Relaxed crystal structures

CoTiN2 (P3m1), relaxed in r2SCAN:
{"group": "P3m1", "cell": {"a": 3.042, "c": 5.04}, "sites": [["Ti", "1a", 0, 0, 0], ["N", "1b", "1/3", "2/3", 0.2569], ["Co", "1c", "2/3", "1/3", 0.4353], ["N", "1c", "2/3", "1/3", 0.8101]]}

NiTi2N3 (C2/m), relaxed in r2SCAN:
{"group": "C2/m", "cell": {"a": 16.203, "b": 3.033, "c": 5.262, "beta": 96.03}, "sites": [["Ni", "4i", 0.2501, 0, 0.68], ["Ti", "4i", 0.0838, 0, 0.3648], ["Ti", "4i", 0.4196, 0, 0.138], ["N", "2a", 0, 0, 0], ["N", "2d", 0, 0.5, 0.5], ["N", "4i", 0.1381, 0, 0.7154], ["N", "4i", 0.3619, 0, 0.7901]]}

CuTi2N3 (R-3m), relaxed in r2SCAN:
{"group": "R-3m", "cell": {"a": 3.037, "c": 24.341}, "sites": [["Cu", "3a", 0, 0, 0], ["Ti", "6c", 0, 0, 0.2212], ["N", "3b", 0, 0, 0.5], ["N", "6c", 0, 0, 0.0756]]}

CrTiN (P4/nmm), relaxed in r2SCAN:
{"group": "P4/nmm", "origin": 2, "cell": {"a": 2.991, "c": 7.201}, "sites": [["Cr", "2c", 0.25, 0.25, 0.0856], ["N", "2c", 0.25, 0.25, 0.3581], ["Ti", "2c", 0.25, 0.25, 0.6436]]}

MnTiN (P4/nmm), relaxed in r2SCAN:
{"group": "P4/nmm", "origin": 2, "cell": {"a": 3.021, "c": 7.316}, "sites": [["Mn", "2c", 0.25, 0.25, 0.093], ["N", "2c", 0.25, 0.25, 0.3599], ["Ti", "2c", 0.25, 0.25, 0.6388]]}

NiTi3N4 (P21/m), relaxed in r2SCAN:
{"group": "P2_1/m", "cell": {"a": 5.242, "b": 3.017, "c": 10.518, "beta": 89.79}, "sites": [["Ni", "2e", 0.1853, 0.25, 0.4995], ["Ti", "2e", 0.2485, 0.25, -0.002], ["Ti", "2e", 0.919, 0.25, 0.248], ["Ti", "2e", 0.5811, 0.25, 0.7597], ["N", "2e", 0.5835, 0.25, 0.1133], ["N", "2e", 0.9189, 0.25, 0.8864], ["N", "2e", 0.2516, 0.25, 0.3282], ["N", "2e", 0.2545, 0.25, 0.6708]]}

NiTi7N8 (Fm-3m), relaxed in r2SCAN:
{"group": "Fm-3m", "cell": {"a": 8.456}, "sites": [["Ti", "4a", 0, 0, 0], ["Ti", "24d", 0, 0.25, 0.25], ["Ni", "4b", 0.5, 0.5, 0.5], ["N", "8c", 0.25, 0.25, 0.25], ["N", "24e", 0.2484, 0, 0]]}

NiTi7N8 (P21/m), relaxed in r2SCAN:
{"group": "P2_1/m", "cell": {"a": 5.213, "b": 3.004, "c": 20.353, "beta": 94.75}, "sites": [["Ni", "2e", 0.6869, 0.25, 0.4998], ["Ti", "2e", 0.2507, 0.25, 0.0001], ["Ti", "2e", 0.9555, 0.25, 0.1206], ["Ti", "2e", 0.6597, 0.25, 0.2393], ["Ti", "2e", 0.3734, 0.25, 0.3687], ["Ti", "2e", 0.5438, 0.25, 0.8795], ["Ti", "2e", 0.8386, 0.25, 0.7599], ["Ti", "2e", 0.1275, 0.25, 0.6348], ["N", "2e", 0.6029, 0.25, 0.06], ["N", "2e", 0.3081, 0.25, 0.1802], ["N", "2e", 0.0145, 0.25, 0.2993], ["N", "2e", 0.7209, 0.25, 0.4108], ["N", "2e", 0.8973, 0.25, 0.9401], ["N", "2e", 0.1913, 0.25, 0.8196], ["N", "2e", 0.4867, 0.25, 0.7008], ["N", "2e", 0.7848, 0.25, 0.5887]]}

NiTi6N7 (P21/m), relaxed in r2SCAN:
{"group": "P2_1/m", "cell": {"a": 5.22, "b": 3.008, "c": 17.816, "beta": 89.74}, "sites": [["Ni", "2e", 0.1868, 0.25, 0.4999], ["Ti", "2e", 0.5821, 0.25, 0.0693], ["Ti", "2e", 0.2457, 0.25, 0.2034], ["Ti", "2e", 0.9155, 0.25, 0.3509], ["Ti", "2e", 0.9179, 0.25, 0.9308], ["Ti", "2e", 0.2525, 0.25, 0.7957], ["Ti", "2e", 0.5842, 0.25, 0.653], ["N", "2e", 0.2501, 0.25, 0], ["N", "2e", 0.9145, 0.25, 0.1365], ["N", "2e", 0.58, 0.25, 0.2718], ["N", "2e", 0.2487, 0.25, 0.3984], ["N", "2e", 0.5853, 0.25, 0.8633], ["N", "2e", 0.9214, 0.25, 0.7282], ["N", "2e", 0.2578, 0.25, 0.6009]]}

NiTi6N7 (R-3), relaxed in r2SCAN:
{"group": "R-3", "cell": {"a": 7.922, "c": 7.292}, "sites": [["Ni", "3a", 0, 0, 0], ["Ti", "18f", 0.1523, 0.4298, -0.0008], ["N", "3b", 0, 0, 0.5], ["N", "18f", 0.1419, 0.4253, 0.5002]]}

NiTi6N7 (C2/m), relaxed in r2SCAN:
{"group": "C2/m", "cell": {"a": 9.461, "b": 4.215, "c": 6.678, "beta": 98.2}, "sites": [["Ni", "2a", 0, 0, 0], ["Ti", "4i", 0.1466, 0, 0.4234], ["Ti", "4i", 0.2889, 0, 0.8615], ["Ti", "4i", 0.4343, 0, 0.2887], ["N", "2b", 0, 0.5, 0], ["N", "4i", 0.644, 0, 0.4299], ["N", "4i", 0.784, 0, 0.8572], ["N", "4i", 0.928, 0, 0.2873]]}

NiTi6N7 (I4/mmm), relaxed in r2SCAN:
{"group": "I4/mmm", "cell": {"a": 2.982, "c": 29.582}, "sites": [["Ni", "2a", 0, 0, 0], ["N", "2b", 0, 0, 0.5], ["N", "4e", 0, 0, 0.0711], ["Ti", "4e", 0, 0, 0.1431], ["N", "4e", 0, 0, 0.2144], ["Ti", "4e", 0, 0, 0.2864], ["N", "4e", 0, 0, 0.3584], ["Ti", "4e", 0, 0, 0.4322]]}
